Relaxed structures: I-42d MgGeP2(100) on Pn-3m Cu2O(111)

1 cell of MgGeP2(100) on 2 of Cu2O(111), with [010] along [10-1]; the film is strained by +4.3% and −1.9% in the plane and −1.0% along its normal. The learned potential PET-MAD placed the film on the substrate, for up to three pairs of terminations. DFT then relaxed up to 6 Å on each side of the interface, with the rest of the substrate held and the rest of the film rigid, and the same atoms of each slab alone.

The interface (72 Cu, 14 Ge, 14 Mg, 36 O and 28 P atoms), relaxed in r2SCAN+rVV10:
164
Lattice="5.996 0 0 0 10.3853 0 0 0 56" pbc="T T F"
O 2.999 1.243 7.365
O 0.001 6.436 7.365
Cu 1.519 0.443 8.019
Cu 4.487 0.474 8.035
Cu 2.973 2.923 8.031
Cu 4.517 5.636 8.019
Cu 1.489 5.667 8.035
Cu 5.971 8.116 8.031
Cu 0.066 2.376 8.248
Cu 3.064 7.569 8.248
O 2.997 4.707 8.521
O 5.995 9.9 8.521
O 5.98 3.453 9.81
O 2.982 8.646 9.81
Cu 3.002 4.97 10.36
Cu 5.988 5.177 10.389
Cu 0.004 10.162 10.36
Cu 2.99 10.37 10.389
Cu 1.473 2.617 10.483
Cu 4.5 2.603 10.476
Cu 1.502 7.796 10.476
Cu 4.471 7.809 10.483
O 2.985 1.713 10.996
O 5.983 6.906 10.996
O 0 0 12.194
O 2.998 5.193 12.194
Cu 0 1.731 12.806
Cu 2.998 1.731 12.806
Cu 1.499 4.327 12.806
Cu 4.497 4.327 12.806
Cu 0 6.923 12.806
Cu 2.998 6.923 12.806
Cu 1.499 9.52 12.806
Cu 4.497 9.52 12.806
O 0 3.462 13.418
O 2.998 8.654 13.418
O 2.998 1.731 14.642
O 0 6.923 14.642
Cu 1.499 0.865 15.254
Cu 4.497 0.865 15.254
Cu 0 3.462 15.254
Cu 2.998 3.462 15.254
Cu 1.499 6.058 15.254
Cu 4.497 6.058 15.254
Cu 0 8.654 15.254
Cu 2.998 8.654 15.254
O 0 0 15.866
O 2.998 5.193 15.866
O 0 3.462 17.09
O 2.998 8.654 17.09
Cu 0 0 17.702
Cu 2.998 0 17.702
Cu 1.499 2.596 17.702
Cu 4.497 2.596 17.702
Cu 0 5.193 17.702
Cu 2.998 5.193 17.702
Cu 1.499 7.789 17.702
Cu 4.497 7.789 17.702
O 2.998 1.731 18.314
O 0 6.923 18.314
O 0 0 19.538
O 2.998 5.193 19.538
Cu 0 1.731 20.15
Cu 2.998 1.731 20.15
Cu 1.499 4.327 20.15
Cu 4.497 4.327 20.15
Cu 0 6.923 20.15
Cu 2.998 6.923 20.15
Cu 1.499 9.52 20.15
Cu 4.497 9.52 20.15
O 0 3.462 20.762
O 2.998 8.654 20.762
O 2.998 1.731 21.986
O 0 6.923 21.986
Cu 1.499 0.865 22.598
Cu 4.497 0.865 22.598
Cu 0 3.462 22.598
Cu 2.998 3.462 22.598
Cu 1.499 6.058 22.598
Cu 4.497 6.058 22.598
Cu 0 8.654 22.598
Cu 2.998 8.654 22.598
O 2.998 5.195 23.196
O 0 10.381 23.217
O 0.07 3.562 24.431
O 2.989 8.559 24.419
Cu 1.55 2.593 24.913
Cu 4.574 2.625 24.945
Cu 3.023 10.302 24.941
Cu 2.944 5.229 25.027
Cu 0.048 0.057 25.056
Cu 0.014 5.275 25.091
Cu 1.479 7.783 25.107
Cu 4.501 7.784 25.091
O 3.065 1.674 25.376
O 5.98 6.976 25.779
O 2.945 5.281 26.847
O 0.091 0.138 26.883
Cu 3.22 1.823 27.234
Cu 4.571 4.428 27.196
Cu 3.05 7.064 27.323
Cu 1.624 9.603 27.429
Cu 5.917 1.911 27.475
Cu 4.583 9.615 27.598
Cu 1.58 4.287 27.679
Cu 5.911 7.17 27.656
O 5.921 3.642 28.197
O 3.056 8.701 28.202
P 2.944 2.89 29.037
P 0.495 6.744 29.676
Mg 5.193 4.429 29.948
Ge 5.349 10.212 29.914
Mg 2.75 7.955 30.038
Ge 1.569 1.539 30.308
P 3.324 0.152 31.185
P 0.057 8.261 31.221
P 3.422 5.775 31.466
P 0.481 3.063 31.663
Ge 1.908 4.476 32.816
Ge 4.861 6.948 32.845
Mg 4.734 1.662 32.858
Mg 1.8 9.392 32.884
P 0.422 5.752 34.111
P 3.2 3.095 34.258
P 3.602 8.293 34.26
P 0.408 0.5 34.427
Ge 1.904 1.792 35.686
Mg 4.901 4.379 35.681
Mg 1.906 7.004 35.684
Ge 4.903 9.6 35.683
P 3.403 0.501 36.938
P 0.604 3.1 37.104
P 0.202 8.287 37.102
P 3.406 5.693 37.271
Mg 4.904 1.812 38.528
Ge 1.905 4.407 38.527
Ge 4.902 6.985 38.531
Mg 1.903 9.572 38.525
P 0.405 5.694 39.783
P 3.2 3.095 39.947
P 3.602 8.293 39.949
P 0.408 0.5 40.115
Ge 1.904 1.792 41.375
Mg 4.901 4.379 41.369
Mg 1.906 7.004 41.372
Ge 4.903 9.6 41.372
P 3.403 0.501 42.627
P 0.604 3.1 42.793
P 0.202 8.287 42.791
P 3.406 5.693 42.96
Mg 4.989 1.71 44.171
Ge 1.92 4.394 44.228
Ge 4.916 6.985 44.224
Mg 1.938 9.511 44.236
P 3.289 2.999 45.523
P 0.317 5.631 45.53
P 3.688 8.318 45.746
P 0.417 0.357 45.893
Ge 1.652 2.065 46.838
Mg 2.176 6.621 46.922
Ge 4.46 10.145 47.022
Mg 4.76 4.27 47.258
P 1.123 3.551 48.421
P 2.72 4.955 48.666

The strained slab of I-42d MgGeP2(100) alone (14 Ge, 14 Mg and 28 P atoms), relaxed in r2SCAN+rVV10:
56
Lattice="5.996 0 0 0 10.3853 0 0 0 33.6" pbc="T T F"
P 1.126 4.986 6.643
P 2.736 3.582 6.896
Mg 5.091 4.276 8.093
Ge 5.407 10.173 8.325
Mg 1.698 6.625 8.401
Ge 2.244 2.117 8.497
P 3.414 0.344 9.414
P 0.166 8.303 9.571
P 0.564 2.975 9.804
P 3.55 5.633 9.8
Mg 4.856 1.675 11.143
Ge 1.943 4.385 11.095
Ge 4.946 6.986 11.096
Mg 1.911 9.491 11.08
P 0.464 5.701 12.359
P 3.246 3.071 12.532
P 3.649 8.268 12.534
P 0.455 0.476 12.7
Ge 1.951 1.768 13.96
Mg 4.947 4.355 13.954
Mg 1.953 6.98 13.957
Ge 4.95 9.575 13.957
P 3.449 0.477 15.212
P 0.651 3.076 15.378
P 0.248 8.263 15.376
P 3.453 5.669 15.545
Mg 4.95 1.787 16.802
Ge 1.952 4.383 16.801
Ge 4.949 6.961 16.804
Mg 1.949 9.547 16.798
P 0.451 5.67 18.056
P 3.246 3.071 18.22
P 3.649 8.268 18.222
P 0.455 0.476 18.389
Ge 1.951 1.768 19.649
Mg 4.947 4.355 19.643
Mg 1.953 6.98 19.646
Ge 4.95 9.575 19.645
P 3.449 0.477 20.901
P 0.651 3.076 21.067
P 0.248 8.263 21.065
P 3.453 5.669 21.233
Mg 5.036 1.686 22.444
Ge 1.967 4.37 22.502
Ge 4.962 6.961 22.498
Mg 1.985 9.487 22.509
P 3.335 2.975 23.797
P 0.363 5.606 23.804
P 3.734 8.293 24.019
P 0.463 0.333 24.167
Ge 1.698 2.041 25.112
Mg 2.223 6.596 25.195
Ge 4.506 10.121 25.296
Mg 4.806 4.246 25.531
P 1.169 3.527 26.695
P 2.767 4.931 26.939

The interface (72 Cu, 14 Ge, 14 Mg, 36 O and 28 P atoms), relaxed in r2SCAN+rVV10:
164
Lattice="5.996 0 0 0 10.3853 0 0 0 56" pbc="T T F"
O 2.999 1.243 7.38
O 0.001 6.436 7.38
Cu 1.519 0.443 8.034
Cu 2.973 2.923 8.046
Cu 4.517 5.636 8.034
Cu 5.971 8.116 8.046
Cu 4.487 0.474 8.051
Cu 1.489 5.667 8.051
Cu 0.066 2.376 8.263
Cu 3.064 7.569 8.263
O 2.997 4.707 8.537
O 5.995 9.9 8.537
O 5.98 3.453 9.826
O 2.982 8.646 9.826
Cu 3.002 4.97 10.375
Cu 5.988 5.177 10.404
Cu 0.004 10.162 10.375
Cu 2.99 10.37 10.404
Cu 1.473 2.617 10.498
Cu 4.5 2.603 10.491
Cu 1.502 7.796 10.491
Cu 4.471 7.809 10.498
O 2.985 1.713 11.012
O 5.983 6.906 11.012
O 0 0 12.21
O 2.998 5.193 12.21
Cu 0 1.731 12.822
Cu 2.998 1.731 12.822
Cu 1.499 4.327 12.822
Cu 4.497 4.327 12.822
Cu 0 6.923 12.822
Cu 2.998 6.923 12.822
Cu 1.499 9.52 12.822
Cu 4.497 9.52 12.822
O 0 3.462 13.434
O 2.998 8.654 13.434
O 2.998 1.731 14.658
O 0 6.923 14.658
Cu 1.499 0.865 15.27
Cu 4.497 0.865 15.27
Cu 0 3.462 15.27
Cu 2.998 3.462 15.27
Cu 1.499 6.058 15.27
Cu 4.497 6.058 15.27
Cu 0 8.654 15.27
Cu 2.998 8.654 15.27
O 0 0 15.882
O 2.998 5.193 15.882
O 0 3.462 17.105
O 2.998 8.654 17.105
Cu 0 0 17.717
Cu 2.998 0 17.717
Cu 1.499 2.596 17.717
Cu 4.497 2.596 17.717
Cu 0 5.193 17.717
Cu 2.998 5.193 17.717
Cu 1.499 7.789 17.717
Cu 4.497 7.789 17.717
O 2.998 1.731 18.329
O 0 6.923 18.329
O 0 0 19.553
O 2.998 5.193 19.553
Cu 0 1.731 20.165
Cu 2.998 1.731 20.165
Cu 1.499 4.327 20.165
Cu 4.497 4.327 20.165
Cu 0 6.923 20.165
Cu 2.998 6.923 20.165
Cu 1.499 9.52 20.165
Cu 4.497 9.52 20.165
O 0 3.462 20.777
O 2.998 8.654 20.777
O 2.998 1.731 22.001
O 0 6.923 22.001
Cu 1.499 0.865 22.613
Cu 4.497 0.865 22.613
Cu 0 3.462 22.613
Cu 2.998 3.462 22.613
Cu 1.499 6.058 22.613
Cu 4.497 6.058 22.613
Cu 0 8.654 22.613
Cu 2.998 8.654 22.613
O 0 10.383 23.154
O 2.995 5.194 23.256
O 0.074 3.534 24.449
O 2.926 8.586 24.44
Cu 3 10.346 24.945
Cu 1.583 2.628 24.962
Cu 4.569 2.609 24.96
Cu 5.986 10.344 24.961
Cu 3.178 5.234 25.104
Cu 5.992 5.262 25.064
Cu 1.428 7.765 25.101
Cu 4.394 7.766 25.167
O 3.071 1.702 25.489
O 5.919 6.965 25.766
O 5.987 10.36 26.768
O 3.389 5.308 26.92
Cu 0.159 1.716 27.291
Cu 2.78 1.681 27.386
Cu 0.454 6.308 27.439
Cu 1.573 9.726 27.411
Cu 4.401 9.72 27.39
Cu 4.783 4.25 27.567
Cu 3.074 7.106 27.613
Cu 1.881 4.226 27.689
O 0.246 3.285 28.211
O 2.992 8.965 28.228
P 3.441 2.94 28.992
P 1.511 6.34 29.299
Mg 5.709 2.359 30.003
Ge 5.484 7.369 30.129
Mg 3.075 9.076 30.182
Ge 2.643 4.626 30.426
P 4.345 5.746 31.509
P 4.349 0.56 31.609
P 1.037 8.406 31.605
P 1.422 3.122 31.683
Ge 2.83 1.786 32.978
Mg 2.753 7.079 33.023
Ge 5.804 9.719 33.028
Mg 5.766 4.434 33.097
P 1.307 0.595 34.294
P 4.073 3.163 34.442
P 4.476 8.351 34.444
P 1.282 5.757 34.611
Mg 5.774 1.879 35.864
Ge 2.778 4.465 35.87
Ge 5.777 7.044 35.867
Mg 2.78 9.639 35.867
P 4.276 5.757 37.122
P 1.478 3.158 37.288
P 1.075 8.356 37.286
P 4.28 0.565 37.455
Ge 2.779 1.851 38.711
Mg 5.778 4.446 38.712
Mg 2.776 7.072 38.709
Ge 5.776 9.658 38.715
P 1.278 0.564 39.966
P 4.073 3.163 40.13
P 4.476 8.351 40.132
P 1.282 5.757 40.299
Mg 5.774 1.879 41.553
Ge 2.778 4.465 41.559
Ge 5.777 7.044 41.555
Mg 2.78 9.639 41.556
P 4.276 5.757 42.811
P 1.478 3.158 42.977
P 1.075 8.356 42.975
P 4.28 0.565 43.144
Mg 2.957 7.207 44.254
Ge 2.786 1.846 44.405
Mg 5.779 4.494 44.448
Ge 5.739 9.661 44.43
P 1.279 0.536 45.706
P 1.491 5.943 45.756
P 3.976 3.132 45.924
P 4.581 8.308 45.945
Mg 2.282 8.86 46.816
Mg 0.017 2.277 47.06
Ge 2.786 4.705 47.248
Ge 0.229 7.211 47.312
P 5.173 5.461 48.551
P 0.819 4.03 48.672

The strained slab of I-42d MgGeP2(100) alone (14 Ge, 14 Mg and 28 P atoms), relaxed in r2SCAN+rVV10:
56
Lattice="5.996 0 0 0 10.3853 0 0 0 33.6" pbc="T T F"
P 4.7 3.982 6.845
P 0.365 5.398 6.942
Ge 5.285 7.179 8.18
Ge 2.745 4.642 8.277
Mg 5.517 2.23 8.444
Mg 3.226 8.833 8.639
P 1.531 3.103 9.62
P 0.935 8.276 9.552
P 4.059 5.915 9.744
P 4.226 0.497 9.795
Ge 2.717 1.79 11.103
Mg 5.726 4.468 11.057
Ge 5.769 9.618 11.068
Mg 2.553 7.166 11.229
P 1.24 0.496 12.366
P 4.037 3.117 12.532
P 4.439 8.305 12.534
P 1.246 5.712 12.7
Mg 5.738 1.833 13.954
Ge 2.741 4.42 13.96
Ge 5.74 6.998 13.957
Mg 2.744 9.593 13.957
P 4.24 5.711 15.212
P 1.442 3.112 15.378
P 1.039 8.31 15.376
P 4.244 0.519 15.545
Ge 2.743 1.805 16.801
Mg 5.741 4.4 16.802
Mg 2.74 7.026 16.799
Ge 5.739 9.612 16.804
P 1.242 0.518 18.056
P 4.037 3.117 18.22
P 4.439 8.305 18.222
P 1.246 5.712 18.389
Mg 5.738 1.833 19.643
Ge 2.741 4.42 19.649
Ge 5.74 6.998 19.645
Mg 2.744 9.593 19.646
P 4.24 5.711 20.901
P 1.442 3.112 21.067
P 1.039 8.31 21.065
P 4.244 0.519 21.233
Mg 2.92 7.161 22.344
Ge 2.75 1.8 22.495
Mg 5.742 4.448 22.538
Ge 5.703 9.615 22.52
P 1.242 0.49 23.796
P 1.454 5.898 23.846
P 3.939 3.086 24.013
P 4.545 8.262 24.035
Mg 2.246 8.814 24.906
Mg 5.976 2.231 25.15
Ge 2.749 4.659 25.338
Ge 0.192 7.165 25.402
P 5.136 5.415 26.641
P 0.782 3.985 26.762
